Relaxed crystal structures

Hf4Co7Sn4 (P-43m), relaxed in r2SCAN:
{"group": "P-43m", "cell": {"a": 6.187}, "sites": [["Hf", "4e", 0.2448, 0.2448, 0.2448], ["Sn", "4e", 0.752, 0.752, 0.752], ["Co", "1b", 0.5, 0.5, 0.5], ["Co", "3c", 0, 0.5, 0.5], ["Co", "3d", 0.5, 0, 0]]}

Ti4Co7Ge4 (P-43m), relaxed in r2SCAN:
{"group": "P-43m", "cell": {"a": 5.752}, "sites": [["Ti", "4e", 0.2379, 0.2379, 0.2379], ["Ge", "4e", 0.7498, 0.7498, 0.7498], ["Co", "1b", 0.5, 0.5, 0.5], ["Co", "3c", 0, 0.5, 0.5], ["Co", "3d", 0.5, 0, 0]]}

Sc4Co7Sb4 (P-43m), relaxed in r2SCAN:
{"group": "P-43m", "cell": {"a": 6.154}, "sites": [["Sc", "4e", 0.2409, 0.2409, 0.2409], ["Sb", "4e", 0.7488, 0.7488, 0.7488], ["Co", "1b", 0.5, 0.5, 0.5], ["Co", "3c", 0, 0.5, 0.5], ["Co", "3d", 0.5, 0, 0]]}

Hf4Co7Si4 (P-43m), relaxed in r2SCAN:
{"group": "P-43m", "cell": {"a": 5.862}, "sites": [["Hf", "4e", 0.2308, 0.2308, 0.2308], ["Si", "4e", 0.7396, 0.7396, 0.7396], ["Co", "1b", 0.5, 0.5, 0.5], ["Co", "3c", 0, 0.5, 0.5], ["Co", "3d", 0.5, 0, 0]]}

Ti4Co7Si4 (Fd-3m), relaxed in r2SCAN:
{"group": "Fd-3m", "origin": 2, "cell": {"a": 11.305}, "sites": [["Ti", "32e", 0.2429, 0.2429, 0.2429], ["Si", "16c", 0, 0, 0], ["Si", "16d", 0.5, 0.5, 0.5], ["Co", "8b", 0.375, 0.375, 0.375], ["Co", "48f", 0.379, 0.125, 0.125]]}

Ti4Co7Ge4 (Fd-3m), relaxed in r2SCAN:
{"group": "Fd-3m", "origin": 2, "cell": {"a": 11.5}, "sites": [["Ti", "32e", 0.2432, 0.2432, 0.2432], ["Ge", "16c", 0, 0, 0], ["Ge", "16d", 0.5, 0.5, 0.5], ["Co", "8b", 0.375, 0.375, 0.375], ["Co", "48f", 0.3794, 0.125, 0.125]]}

Ti4Co7Si4 (P42/nmc), relaxed in r2SCAN:
{"group": "P4_2/nmc", "origin": 1, "cell": {"a": 7.981, "c": 5.673}, "sites": [["Ti", "8g", 0, 0.2306, 0.227], ["Si", "8g", 0, 0.2574, 0.744], ["Co", "2b", 0, 0, 0.5], ["Co", "4d", 0, 0.5, 0.9912], ["Co", "8f", 0.2547, 0.2547, 0]]}

Ti4Co7Si4 (C2/c), relaxed in r2SCAN:
{"group": "C2/c", "cell": {"a": 12.646, "b": 5.658, "c": 11.289, "beta": 116.57}, "sites": [["Ti", "8f", 0.1159, 0.4808, 0.4233], ["Ti", "8f", 0.1158, 0.0238, 0.1924], ["Si", "8f", 0.1282, 0.9951, 0.4412], ["Si", "8f", 0.1282, 0.5062, 0.1876], ["Co", "4e", 0, 0.7527, 0.25], ["Co", "8f", 0.0003, 0.2501, 0.5048], ["Co", "8f", 0.2563, 0.2563, 0.3755], ["Co", "8f", 0.2526, 0.7563, 0.3786]]}
